Relaxed structures from a DFT study of Ag on Se's site in free-standing monolayer 2H-MoSe2

They can include metastable forms and reference structures, such as a clean host or a free molecule. Learned potentials proposed many of the starting structures, and made any amorphous part.

A slab (AgMo36Se71, charge +2, net moment 1 μB), relaxed in r2SCAN+rVV10:
108
Lattice="19.822 0 0 -9.911 17.1663 0 0 0 19" pbc="T T F"
Se 0 1.907 7.618
Se 16.527 1.926 7.644
Se -1.664 4.757 7.648
Se -8.274 16.207 7.65
Se 8.279 16.21 7.645
Se 3.299 1.927 7.651
Se 6.605 1.915 7.698
Se 9.909 1.911 7.702
Se 13.219 1.918 7.693
Se 1.667 4.753 7.651
Se 4.955 4.767 7.697
Se 8.258 4.773 7.706
Se 11.565 4.77 7.703
Se 14.865 4.768 7.696
Se -3.306 7.623 7.692
Se -0.001 7.621 7.685
Se 3.309 7.623 7.697
Se 6.611 7.626 7.706
Se 9.908 7.628 7.708
Se 13.212 7.631 7.705
Se -4.962 10.486 7.702
Se -1.655 10.489 7.695
Se 1.659 10.486 7.694
Se 4.959 10.486 7.703
Se 8.261 10.491 7.705
Se 11.564 10.489 7.706
Se -0.002 13.35 7.694
Se 6.62 13.35 7.694
Se 9.911 13.348 7.698
Se -6.616 13.353 7.695
Se -3.307 13.35 7.696
Se 3.309 13.353 7.693
Se -4.963 16.215 7.688
Se -1.654 16.22 7.694
Se 1.656 16.216 7.693
Se 4.963 16.215 7.688
Mo 0.001 0.031 9.277
Mo 3.268 0.025 9.319
Mo 13.224 0.012 9.348
Mo 16.56 0.024 9.315
Mo -1.624 2.846 9.277
Mo 1.622 2.843 9.282
Mo 14.89 2.857 9.346
Mo -3.295 5.708 9.347
Mo 0.003 5.678 9.317
Mo -1.653 8.572 9.349
Mo 1.649 8.571 9.35
Mo 4.971 14.306 9.348
Mo 8.268 14.328 9.348
Mo 6.596 0.004 9.351
Mo 9.915 -0.001 9.356
Mo 4.938 2.859 9.351
Mo 8.255 2.866 9.363
Mo 11.568 2.862 9.36
Mo 3.294 5.707 9.351
Mo 6.6 5.718 9.365
Mo 9.914 5.719 9.367
Mo 13.218 5.722 9.362
Mo -4.95 8.576 9.361
Mo 4.957 8.576 9.363
Mo 8.259 8.587 9.367
Mo 11.56 8.581 9.367
Mo -3.31 11.44 9.356
Mo 0.005 11.438 9.351
Mo 3.306 11.447 9.356
Mo 6.61 11.448 9.362
Mo 9.913 11.445 9.364
Mo -6.61 11.453 9.362
Mo -8.268 14.321 9.35
Mo -4.966 14.308 9.351
Mo -1.654 14.312 9.352
Mo 1.654 14.307 9.351
Se 3.234 1.907 10.984
Se 6.592 1.906 11.013
Se 9.911 1.905 11.017
Se 13.234 1.91 11.011
Se 16.591 1.905 10.981
Se -1.616 4.711 10.978
Se 1.616 4.709 10.982
Se 4.944 4.761 11.018
Se 8.257 4.768 11.025
Se 11.569 4.765 11.024
Se 14.876 4.761 11.011
Se -3.292 7.613 11.013
Se -0.002 7.594 10.992
Se 3.294 7.616 11.013
Se 6.606 7.627 11.025
Se 9.909 7.627 11.027
Se 13.219 7.629 11.023
Se -4.957 10.488 11.019
Se -1.65 10.483 11.009
Se 1.654 10.481 11.011
Se 4.954 10.49 11.018
Se 8.258 10.497 11.026
Se 11.566 10.493 11.024
Se -6.616 13.369 11.016
Se -3.308 13.356 11.01
Se -0.001 13.35 11.008
Se 3.311 13.361 11.01
Se 6.62 13.367 11.013
Se 9.909 13.362 11.013
Se -4.987 16.228 10.993
Se -1.658 16.219 11.012
Se 1.664 16.215 11.01
Se 4.987 16.23 10.986
Se -8.291 16.274 10.98
Se 8.294 16.278 10.981
Ag -0.003 1.906 11.382

A slab (AgMo36Se71, charge +1), relaxed in r2SCAN+rVV10:
108
Lattice="19.822 0 0 -9.911 17.1663 0 0 0 19" pbc="T T F"
Se 0.002 1.907 7.624
Se 3.302 1.925 7.657
Se 6.605 1.914 7.706
Se 9.911 1.912 7.712
Se 13.218 1.915 7.703
Se 16.523 1.926 7.654
Se -1.666 4.757 7.654
Se 1.667 4.755 7.656
Se 4.958 4.769 7.707
Se 8.26 4.77 7.714
Se 11.562 4.771 7.713
Se 14.864 4.77 7.704
Se -3.309 7.624 7.703
Se 0.001 7.623 7.696
Se 3.31 7.622 7.704
Se 6.61 7.628 7.714
Se 9.911 7.629 7.717
Se 13.212 7.629 7.713
Se -4.96 10.488 7.712
Se -1.655 10.488 7.704
Se 1.656 10.487 7.703
Se 4.961 10.487 7.711
Se 8.262 10.488 7.714
Se 11.562 10.489 7.715
Se -6.615 13.349 7.706
Se 6.616 13.349 7.704
Se 9.912 13.348 7.707
Se -3.308 13.35 7.705
Se 0 13.351 7.705
Se 3.308 13.35 7.703
Se -8.275 16.205 7.658
Se -4.96 16.215 7.699
Se -1.653 16.216 7.705
Se 1.653 16.216 7.703
Se 4.962 16.215 7.695
Se 8.279 16.206 7.656
Mo 0 0.033 9.283
Mo 3.266 0.022 9.326
Mo 16.558 0.022 9.322
Mo -1.623 2.845 9.281
Mo 1.625 2.845 9.283
Mo 0 5.677 9.323
Mo 6.599 0.007 9.359
Mo 9.912 0.002 9.364
Mo 13.224 0.007 9.356
Mo 4.937 2.859 9.358
Mo 8.254 2.862 9.37
Mo 11.569 2.863 9.368
Mo 14.886 2.86 9.354
Mo -3.293 5.707 9.354
Mo 3.293 5.706 9.357
Mo 6.605 5.72 9.371
Mo 9.911 5.721 9.374
Mo 13.217 5.721 9.369
Mo -1.654 8.572 9.356
Mo 1.654 8.572 9.357
Mo 4.955 8.577 9.369
Mo 8.259 8.583 9.375
Mo 11.563 8.583 9.374
Mo 14.868 8.577 9.369
Mo -6.611 11.448 9.371
Mo -3.305 11.442 9.365
Mo 0.001 11.439 9.36
Mo 3.306 11.443 9.363
Mo 6.612 11.448 9.369
Mo 9.911 11.446 9.372
Mo -8.267 14.322 9.358
Mo -4.966 14.309 9.36
Mo -1.655 14.307 9.361
Mo 1.657 14.307 9.359
Mo 4.967 14.309 9.356
Mo 8.268 14.322 9.356
Se 3.234 1.906 10.987
Se 6.591 1.907 11.021
Se 9.913 1.907 11.024
Se 13.234 1.908 11.017
Se 16.589 1.906 10.984
Se -1.616 4.709 10.984
Se 1.615 4.708 10.985
Se 4.946 4.763 11.02
Se 8.257 4.766 11.031
Se 11.567 4.766 11.03
Se 14.877 4.763 11.017
Se -3.295 7.613 11.018
Se 0 7.594 10.995
Se 3.295 7.614 11.019
Se 6.604 7.628 11.031
Se 9.911 7.629 11.033
Se 13.218 7.627 11.03
Se -4.954 10.489 11.025
Se -1.65 10.481 11.017
Se 1.651 10.482 11.016
Se 4.955 10.491 11.024
Se 8.259 10.493 11.031
Se 11.563 10.493 11.031
Se -6.616 13.366 11.021
Se -3.309 13.356 11.018
Se 0.001 13.351 11.015
Se 3.311 13.357 11.016
Se 6.616 13.367 11.018
Se 9.911 13.362 11.021
Se -4.985 16.23 10.999
Se -1.658 16.215 11.018
Se 1.661 16.216 11.016
Se 4.987 16.23 10.994
Se -8.293 16.274 10.988
Se 8.293 16.275 10.985
Ag 0.005 1.909 11.376

A slab (AgMo36Se71, charge +1, net moment 2 μB), relaxed in r2SCAN+rVV10:
108
Lattice="19.822 0 0 -9.911 17.1663 0 0 0 19" pbc="T T F"
Se -1.666 4.804 7.646
Se -8.233 16.181 7.645
Se -0.016 1.897 7.662
Se 3.294 1.922 7.69
Se 6.603 1.914 7.732
Se 9.906 1.911 7.738
Se 13.212 1.916 7.727
Se 16.51 1.907 7.679
Se 1.661 4.752 7.69
Se 4.951 4.765 7.736
Se 8.255 4.77 7.743
Se 11.558 4.769 7.74
Se 14.859 4.773 7.721
Se -3.309 7.637 7.722
Se 0.003 7.636 7.716
Se 3.308 7.622 7.731
Se 6.607 7.624 7.743
Se 9.906 7.626 7.741
Se 13.21 7.633 7.734
Se -4.956 10.489 7.73
Se -1.65 10.497 7.724
Se 1.659 10.492 7.73
Se 4.957 10.483 7.737
Se 8.258 10.485 7.74
Se 11.564 10.484 7.733
Se -6.603 13.342 7.722
Se -3.297 13.35 7.725
Se 6.614 13.343 7.726
Se 9.912 13.341 7.72
Se 0.003 13.353 7.729
Se 3.308 13.351 7.732
Se -4.948 16.211 7.717
Se -1.647 16.218 7.73
Se 1.654 16.216 7.733
Se 4.949 16.208 7.714
Se 8.253 16.204 7.677
Mo 3.278 0.007 9.348
Mo 1.608 2.837 9.322
Mo -1.642 2.933 9.277
Mo -0.006 5.696 9.347
Mo -9.844 17.135 9.274
Mo 6.603 0.003 9.383
Mo 9.914 0.003 9.393
Mo 13.226 0.008 9.384
Mo 16.523 0.002 9.352
Mo 4.935 2.855 9.385
Mo 8.252 2.862 9.398
Mo 11.562 2.859 9.395
Mo 14.883 2.864 9.369
Mo -3.292 5.716 9.367
Mo 3.288 5.707 9.385
Mo 6.598 5.716 9.401
Mo 9.909 5.721 9.401
Mo 13.218 5.727 9.391
Mo -4.955 8.582 9.389
Mo -1.652 8.585 9.377
Mo 1.653 8.578 9.383
Mo 4.953 8.575 9.398
Mo 8.258 8.581 9.401
Mo 11.559 8.581 9.397
Mo -6.607 11.444 9.389
Mo -3.303 11.444 9.386
Mo 0.004 11.443 9.386
Mo 3.308 11.445 9.392
Mo 6.606 11.444 9.394
Mo 9.917 11.444 9.39
Mo -8.258 14.317 9.367
Mo -4.954 14.303 9.377
Mo -1.65 14.308 9.386
Mo 1.654 14.306 9.389
Mo 4.968 14.31 9.384
Mo 8.271 14.317 9.368
Se 3.228 1.895 11.012
Se 6.588 1.903 11.047
Se 13.237 1.914 11.041
Se 16.602 1.92 10.988
Se -1.621 4.744 11.023
Se 1.604 4.71 11.013
Se 4.936 4.757 11.049
Se 14.88 4.766 11.034
Se -3.295 7.618 11.035
Se -0.001 7.606 11.02
Se 3.291 7.614 11.047
Se -4.953 10.491 11.047
Se -1.65 10.487 11.042
Se 1.653 10.485 11.045
Se -6.612 13.364 11.035
Se -3.305 13.354 11.042
Se 0.001 13.351 11.045
Se 3.313 13.358 11.045
Se 6.625 13.367 11.041
Se 9.916 13.364 11.033
Se -4.976 16.222 11.02
Se -1.656 16.216 11.045
Se 1.662 16.217 11.045
Se 4.975 16.223 11.033
Se -8.266 16.25 11.023
Se 8.312 16.277 10.988
Se 9.909 1.906 11.054
Se 8.253 4.766 11.059
Se 11.569 4.767 11.053
Se 6.603 7.625 11.059
Se 9.909 7.628 11.06
Se 13.219 7.631 11.052
Se 4.954 10.488 11.054
Se 8.261 10.496 11.053
Se 11.566 10.492 11.052
Ag -0.042 1.881 11.355

A slab (AgMo36Se71, net moment 1 μB), relaxed in r2SCAN+rVV10:
108
Lattice="19.822 0 0 -9.911 17.1663 0 0 0 19" pbc="T T F"
Se -0.003 1.923 7.646
Se 16.484 1.905 7.646
Se 3.331 1.909 7.652
Se 6.617 1.908 7.715
Se 9.91 1.908 7.726
Se 13.202 1.908 7.714
Se -1.662 4.781 7.665
Se 1.662 4.768 7.676
Se 4.962 4.771 7.72
Se 8.261 4.771 7.731
Se 11.558 4.772 7.729
Se 14.858 4.772 7.715
Se -3.31 7.631 7.721
Se 0.001 7.627 7.717
Se 3.309 7.626 7.726
Se 6.61 7.633 7.737
Se 9.91 7.634 7.74
Se 13.21 7.634 7.734
Se -4.96 10.491 7.735
Se -1.653 10.487 7.728
Se 1.656 10.487 7.729
Se 4.961 10.49 7.738
Se 8.262 10.495 7.741
Se 11.56 10.495 7.739
Se -3.304 13.346 7.725
Se 0.002 13.346 7.727
Se 3.306 13.346 7.727
Se -6.615 13.353 7.728
Se 6.617 13.354 7.73
Se 9.911 13.357 7.733
Se -8.274 16.214 7.682
Se -4.95 16.206 7.71
Se -1.648 16.209 7.72
Se 1.65 16.208 7.721
Se 4.953 16.207 7.712
Se 8.278 16.217 7.687
Mo 3.288 0.017 9.339
Mo 16.536 0.019 9.341
Mo 0.013 0.055 9.312
Mo 1.681 2.815 9.279
Mo 18.131 2.836 9.264
Mo -0.001 5.693 9.346
Mo 6.608 0.001 9.371
Mo 13.216 0.002 9.371
Mo 4.949 2.85 9.362
Mo 8.258 2.86 9.383
Mo 11.563 2.86 9.382
Mo 14.87 2.852 9.358
Mo 3.298 5.706 9.367
Mo 6.608 5.719 9.387
Mo 9.91 5.722 9.392
Mo 13.213 5.721 9.384
Mo 16.523 5.711 9.361
Mo -4.955 8.58 9.389
Mo -1.652 8.574 9.378
Mo 1.653 8.573 9.381
Mo 4.954 8.578 9.392
Mo 8.259 8.586 9.398
Mo 11.563 8.587 9.396
Mo -3.303 11.443 9.387
Mo 0.001 11.438 9.385
Mo 3.305 11.443 9.389
Mo -6.611 11.452 9.393
Mo 6.612 11.452 9.395
Mo 9.912 11.454 9.397
Mo -8.264 14.329 9.379
Mo -4.958 14.307 9.376
Mo -1.653 14.304 9.38
Mo 1.654 14.304 9.382
Mo 4.96 14.308 9.379
Mo 8.268 14.329 9.38
Mo 0 17.164 9.38
Se 3.261 1.894 11.01
Se 6.595 1.904 11.03
Se 9.911 1.904 11.039
Se 13.228 1.907 11.029
Se 16.562 1.903 11.005
Se -1.628 4.692 10.986
Se 1.623 4.686 10.987
Se 4.945 4.755 11.028
Se 8.256 4.763 11.046
Se 11.566 4.764 11.044
Se 14.876 4.757 11.023
Se -3.296 7.608 11.035
Se -0.001 7.595 11.02
Se 3.294 7.606 11.038
Se 6.604 7.624 11.05
Se 13.219 7.625 11.047
Se -4.954 10.491 11.045
Se -1.651 10.479 11.04
Se 1.651 10.48 11.042
Se 4.955 10.491 11.048
Se 0 13.35 11.038
Se -6.613 13.373 11.039
Se -3.307 13.355 11.038
Se 3.308 13.356 11.04
Se 6.616 13.374 11.042
Se 9.913 13.375 11.043
Se -4.974 16.226 11.013
Se -1.656 16.213 11.034
Se 1.658 16.214 11.035
Se 4.977 16.228 11.014
Se -8.279 16.287 11.007
Se 8.291 16.292 11.002
Se 9.911 7.629 11.052
Se 8.26 10.498 11.054
Se 11.564 10.498 11.053
Ag -0.007 1.949 11.354

A slab (AgMo36Se71, net moment 3 μB), relaxed in r2SCAN+rVV10:
108
Lattice="19.822 0 0 -9.911 17.1663 0 0 0 19" pbc="T T F"
Se -0.003 1.905 7.711
Se 3.332 1.898 7.703
Se 16.491 1.89 7.71
Se -1.658 4.817 7.686
Se 1.658 4.797 7.704
Se -8.219 16.183 7.684
Se 4.927 16.196 7.741
Se 8.23 16.197 7.708
Se 6.619 1.907 7.76
Se 9.909 1.908 7.774
Se 13.204 1.911 7.762
Se 4.958 4.77 7.761
Se 8.261 4.77 7.777
Se 11.56 4.77 7.78
Se 14.859 4.773 7.758
Se -3.309 7.638 7.769
Se 0.001 7.648 7.756
Se 3.309 7.639 7.761
Se 6.609 7.63 7.777
Se 9.91 7.628 7.783
Se 13.212 7.633 7.779
Se -4.955 10.49 7.778
Se -1.652 10.498 7.771
Se 1.654 10.497 7.771
Se 4.955 10.488 7.774
Se 8.259 10.486 7.779
Se 11.565 10.485 7.779
Se -6.602 13.342 7.768
Se -3.296 13.346 7.77
Se 3.3 13.347 7.771
Se 6.605 13.34 7.762
Se 9.912 13.342 7.756
Se 0 13.351 7.773
Se -4.938 16.203 7.755
Se -1.644 16.21 7.77
Se 1.646 16.211 7.771
Mo -1.679 2.925 9.303
Mo 1.681 2.877 9.312
Mo -9.869 17.109 9.301
Mo 6.611 0.001 9.419
Mo 9.912 0.001 9.431
Mo 13.218 -0.001 9.419
Mo 4.951 2.849 9.402
Mo 8.257 2.859 9.431
Mo 11.561 2.857 9.432
Mo 14.875 2.859 9.402
Mo -3.293 5.71 9.406
Mo -0.004 5.717 9.388
Mo 3.291 5.724 9.403
Mo 6.604 5.72 9.429
Mo 9.91 5.721 9.439
Mo 13.219 5.722 9.431
Mo -4.956 8.583 9.435
Mo -1.65 8.589 9.422
Mo 1.655 8.585 9.42
Mo 4.954 8.581 9.432
Mo 8.259 8.582 9.439
Mo 11.561 8.581 9.44
Mo -6.607 11.443 9.434
Mo -3.302 11.445 9.434
Mo 0.002 11.446 9.431
Mo 3.306 11.444 9.432
Mo 6.604 11.444 9.431
Mo 9.914 11.448 9.43
Mo -8.264 14.319 9.405
Mo -4.948 14.303 9.42
Mo -1.649 14.305 9.431
Mo 1.651 14.304 9.43
Mo 4.957 14.308 9.419
Mo 8.263 14.313 9.401
Mo 6.577 17.149 9.386
Mo -6.613 17.164 9.386
Se 3.246 1.906 11.038
Se 16.583 1.901 11.026
Se 1.622 4.717 11.038
Se 8.287 16.272 11.025
Se 6.59 1.906 11.078
Se 9.909 1.906 11.091
Se 13.234 1.909 11.075
Se -1.619 4.733 11.055
Se 4.935 4.756 11.063
Se 8.251 4.765 11.091
Se 11.568 4.765 11.09
Se 14.883 4.758 11.07
Se -3.293 7.613 11.076
Se 0.003 7.615 11.063
Se 3.294 7.615 11.079
Se 6.601 7.624 11.091
Se 9.909 7.628 11.098
Se 13.218 7.626 11.094
Se -4.954 10.491 11.093
Se -1.649 10.488 11.089
Se 1.654 10.486 11.086
Se 4.954 10.489 11.091
Se 8.259 10.496 11.09
Se 11.562 10.495 11.093
Se -6.616 13.369 11.074
Se -3.305 13.355 11.088
Se 0.001 13.352 11.09
Se 3.309 13.354 11.084
Se 6.619 13.367 11.074
Se 9.911 13.37 11.069
Se -4.966 16.221 11.061
Se -1.655 16.216 11.085
Se 1.657 16.215 11.084
Se 4.956 16.212 11.073
Se -8.273 16.258 11.053
Ag -0.018 1.894 11.316

A slab (AgMo36Se71, charge +1), relaxed in HSE06:
108
Lattice="19.6876 0 0 -9.8438 17.05 0 0 0 19" pbc="T T F"
Se 0.001 1.894 7.589
Se 3.275 1.915 7.624
Se 16.415 1.916 7.622
Se -1.657 4.721 7.621
Se 1.654 4.719 7.623
Se -8.224 16.098 7.625
Se 8.227 16.097 7.623
Se 6.56 1.902 7.669
Se 9.843 1.9 7.675
Se 13.128 1.903 7.666
Se 4.924 4.737 7.67
Se 8.204 4.738 7.678
Se 11.483 4.739 7.676
Se 14.762 4.738 7.668
Se -3.288 7.572 7.666
Se -0.001 7.572 7.657
Se 3.287 7.571 7.667
Se 6.565 7.577 7.677
Se 9.843 7.577 7.681
Se 13.122 7.578 7.677
Se -4.927 10.417 7.675
Se -1.644 10.417 7.666
Se 1.644 10.416 7.666
Se 4.926 10.416 7.675
Se 8.205 10.416 7.677
Se 11.482 10.417 7.678
Se -6.571 13.258 7.669
Se -3.286 13.26 7.667
Se 0 13.261 7.668
Se 3.285 13.26 7.666
Se 6.571 13.258 7.667
Se 9.844 13.257 7.67
Se -4.928 16.105 7.661
Se -1.642 16.106 7.668
Se 1.641 16.107 7.666
Se 4.928 16.106 7.657
Mo 0 0.039 9.246
Mo -1.607 2.824 9.244
Mo 1.608 2.822 9.246
Mo 3.244 0.021 9.282
Mo 6.554 0.007 9.314
Mo 9.844 0.002 9.32
Mo 13.134 0.007 9.311
Mo 16.445 0.022 9.279
Mo 4.904 2.841 9.314
Mo 8.197 2.843 9.326
Mo 11.491 2.843 9.325
Mo 14.785 2.841 9.31
Mo -0.002 5.641 9.28
Mo -3.273 5.668 9.311
Mo 3.271 5.667 9.312
Mo 6.56 5.682 9.327
Mo 9.844 5.682 9.331
Mo 13.127 5.682 9.326
Mo -1.643 8.514 9.312
Mo 1.642 8.514 9.312
Mo 4.92 8.518 9.325
Mo 8.202 8.525 9.331
Mo 11.484 8.525 9.331
Mo 14.766 8.519 9.325
Mo -3.283 11.365 9.32
Mo 0 11.362 9.315
Mo 3.283 11.366 9.319
Mo 6.567 11.37 9.325
Mo 9.843 11.368 9.328
Mo 13.12 11.37 9.326
Mo -8.212 14.224 9.313
Mo -4.933 14.211 9.314
Mo -1.645 14.21 9.316
Mo 1.645 14.211 9.315
Mo 4.933 14.212 9.312
Mo 8.212 14.224 9.312
Se 3.216 1.891 10.937
Se 16.473 1.891 10.934
Se -1.606 4.683 10.935
Se 1.603 4.682 10.936
Se 0 7.544 10.944
Se -4.952 16.119 10.947
Se 4.952 16.12 10.943
Se -8.233 16.161 10.937
Se 8.232 16.161 10.936
Se 6.546 1.894 10.969
Se 9.845 1.893 10.973
Se 13.144 1.894 10.966
Se 4.912 4.731 10.97
Se 8.2 4.734 10.98
Se 11.488 4.734 10.979
Se 14.774 4.731 10.968
Se -3.273 7.563 10.967
Se 3.271 7.563 10.967
Se 6.559 7.576 10.98
Se 9.843 7.577 10.982
Se 13.128 7.576 10.979
Se -4.921 10.419 10.973
Se -1.639 10.411 10.965
Se 1.64 10.411 10.965
Se 4.921 10.419 10.972
Se 8.202 10.422 10.98
Se 11.484 10.422 10.98
Se -6.572 13.275 10.969
Se -3.288 13.265 10.966
Se 0.001 13.261 10.963
Se 3.288 13.266 10.964
Se 6.57 13.276 10.967
Se 9.843 13.27 10.97
Se -1.648 16.105 10.966
Se 1.649 16.106 10.965
Ag 0.004 1.895 11.411

A slab (AgMo36Se71, net moment 1 μB), relaxed in HSE06:
108
Lattice="19.6876 0 0 -9.8438 17.05 0 0 0 19" pbc="T T F"
Se -0.002 1.912 7.614
Se 3.307 1.897 7.621
Se 16.377 1.895 7.619
Se -1.649 4.744 7.639
Se 1.65 4.739 7.644
Se 6.571 1.896 7.68
Se 9.843 1.895 7.69
Se 13.115 1.895 7.679
Se 4.928 4.739 7.684
Se 8.206 4.739 7.693
Se 11.481 4.739 7.693
Se 14.759 4.739 7.682
Se -3.287 7.578 7.686
Se 0.001 7.576 7.682
Se 3.287 7.576 7.689
Se 6.566 7.581 7.7
Se 9.844 7.582 7.703
Se 13.121 7.581 7.698
Se -4.927 10.42 7.699
Se -1.642 10.417 7.692
Se 1.644 10.416 7.692
Se 4.928 10.42 7.701
Se 8.206 10.423 7.704
Se 11.482 10.423 7.703
Se -6.572 13.263 7.693
Se -3.282 13.256 7.689
Se 0.001 13.256 7.69
Se 3.283 13.256 7.69
Se 6.573 13.264 7.694
Se 9.844 13.265 7.698
Se -8.224 16.107 7.654
Se -4.918 16.097 7.675
Se -1.638 16.099 7.684
Se 1.639 16.099 7.685
Se 4.919 16.097 7.677
Se 8.225 16.107 7.656
Mo 1.668 2.799 9.241
Mo 18.015 2.808 9.235
Mo 3.265 0.015 9.3
Mo 6.562 0.002 9.328
Mo 13.126 0.002 9.329
Mo 16.424 0.015 9.302
Mo 0.005 0.059 9.277
Mo 4.916 2.832 9.321
Mo 8.202 2.841 9.34
Mo 11.485 2.841 9.339
Mo 14.77 2.833 9.319
Mo 0.001 5.659 9.307
Mo 3.279 5.671 9.324
Mo 6.564 5.681 9.343
Mo 9.844 5.683 9.348
Mo 13.123 5.681 9.341
Mo 16.409 5.673 9.321
Mo -4.921 8.522 9.346
Mo -1.641 8.517 9.336
Mo 1.642 8.517 9.337
Mo 4.921 8.521 9.348
Mo -6.567 11.374 9.35
Mo -3.282 11.366 9.343
Mo 0 11.362 9.341
Mo 3.282 11.365 9.345
Mo -8.211 14.23 9.338
Mo -4.925 14.21 9.334
Mo -1.642 14.207 9.337
Mo 1.643 14.207 9.338
Mo 4.926 14.21 9.336
Mo 8.212 14.23 9.339
Mo 0 17.048 9.336
Mo 8.203 8.528 9.353
Mo 11.484 8.528 9.353
Mo 6.567 11.374 9.351
Mo 9.844 11.375 9.354
Se -1.619 4.667 10.94
Se 1.617 4.664 10.941
Se 3.244 1.881 10.964
Se 6.551 1.892 10.98
Se 9.844 1.891 10.988
Se 13.137 1.893 10.98
Se 16.444 1.885 10.961
Se 4.914 4.724 10.978
Se 8.201 4.731 10.995
Se 11.487 4.732 10.994
Se 14.774 4.725 10.975
Se 0 7.549 10.972
Se -3.274 7.558 10.985
Se 3.273 7.558 10.987
Se 6.56 7.573 10.998
Se 9.844 7.577 11.001
Se 13.129 7.573 10.997
Se -4.921 10.42 10.995
Se -1.64 10.41 10.99
Se 1.64 10.41 10.991
Se 4.922 10.42 10.997
Se 8.203 10.425 11.003
Se 11.485 10.425 11.003
Se -6.569 13.281 10.99
Se -3.285 13.265 10.988
Se 0 13.26 10.987
Se 3.285 13.265 10.989
Se 6.57 13.281 10.992
Se 9.845 13.28 10.996
Se -4.939 16.115 10.964
Se -1.645 16.104 10.984
Se 1.646 16.104 10.984
Se 4.94 16.116 10.966
Se -8.224 16.174 10.959
Se 8.229 16.175 10.958
Ag -0.008 1.941 11.386

A slab (AgMo36Se71, charge -1, net moment 2 μB), relaxed in r2SCAN+rVV10:
108
Lattice="19.822 0 0 -9.911 17.1663 0 0 0 19" pbc="T T F"
Se 0.001 1.907 7.68
Se 3.333 1.899 7.681
Se 6.618 1.906 7.746
Se 13.205 1.906 7.745
Se 16.491 1.899 7.681
Se -1.658 4.797 7.682
Se 1.659 4.797 7.682
Se 4.96 4.771 7.744
Se 14.863 4.771 7.744
Se -3.307 7.639 7.746
Se 0 7.645 7.736
Se 3.308 7.639 7.745
Se -6.601 13.343 7.746
Se 6.602 13.343 7.745
Se 9.912 13.346 7.745
Se -8.237 16.192 7.683
Se -4.941 16.204 7.737
Se 4.942 16.204 7.736
Se 8.238 16.191 7.681
Se 9.911 1.907 7.761
Se 8.262 4.769 7.763
Se 11.561 4.769 7.763
Se 6.609 7.631 7.763
Se 9.912 7.629 7.769
Se 13.214 7.631 7.763
Se -4.955 10.49 7.762
Se -1.652 10.497 7.754
Se 1.653 10.497 7.753
Se 4.956 10.49 7.761
Se 8.259 10.488 7.763
Se 11.564 10.488 7.763
Se -3.297 13.347 7.754
Se 3.299 13.348 7.753
Se 0 13.351 7.758
Se -1.646 16.209 7.754
Se 1.646 16.209 7.753
Mo 1.677 2.873 9.288
Mo 18.149 2.874 9.288
Mo 9.909 17.139 9.288
Mo 3.3 0.004 9.365
Mo 16.524 0.002 9.364
Mo 4.949 2.852 9.384
Mo 8.257 2.858 9.416
Mo 11.566 2.858 9.415
Mo 14.875 2.851 9.384
Mo -3.292 5.72 9.384
Mo 0 5.716 9.365
Mo 3.292 5.721 9.384
Mo 6.605 5.72 9.413
Mo 9.911 5.72 9.423
Mo 13.218 5.72 9.413
Mo -4.952 8.581 9.416
Mo -1.651 8.586 9.402
Mo 1.652 8.587 9.402
Mo 4.953 8.582 9.415
Mo 8.258 8.584 9.423
Mo 11.565 8.584 9.424
Mo -6.606 11.447 9.416
Mo -3.3 11.445 9.415
Mo 0.001 11.444 9.413
Mo 3.302 11.446 9.415
Mo 6.607 11.447 9.415
Mo 9.911 11.447 9.413
Mo -8.253 14.316 9.385
Mo -4.952 14.303 9.403
Mo -1.651 14.305 9.414
Mo 1.652 14.305 9.413
Mo 4.953 14.303 9.401
Mo 8.255 14.316 9.384
Mo -3.3 17.164 9.402
Mo 0 17.163 9.415
Mo 3.301 17.164 9.401
Se 3.242 1.906 11.018
Se 16.582 1.904 11.017
Se -1.618 4.714 11.017
Se 1.618 4.715 11.016
Se 4.934 4.757 11.046
Se 14.888 4.755 11.046
Se 0.001 7.61 11.042
Se 9.912 13.376 11.047
Se -4.972 16.222 11.042
Se 4.973 16.222 11.041
Se -8.289 16.27 11.016
Se 8.288 16.268 11.017
Se 6.587 1.905 11.059
Se 9.912 1.905 11.071
Se 13.236 1.904 11.058
Se 8.252 4.764 11.074
Se 11.571 4.764 11.074
Se -3.29 7.613 11.059
Se 3.292 7.613 11.058
Se 6.6 7.625 11.074
Se 9.911 7.629 11.079
Se 13.222 7.624 11.074
Se -4.953 10.491 11.072
Se -1.65 10.485 11.069
Se 1.651 10.485 11.068
Se 4.954 10.491 11.071
Se 8.26 10.499 11.074
Se 11.563 10.499 11.075
Se -6.615 13.37 11.06
Se -3.307 13.355 11.069
Se 0.001 13.351 11.07
Se 3.308 13.355 11.068
Se 6.616 13.37 11.058
Se -1.657 16.214 11.068
Se 1.658 16.214 11.068
Ag 0.003 1.907 11.32
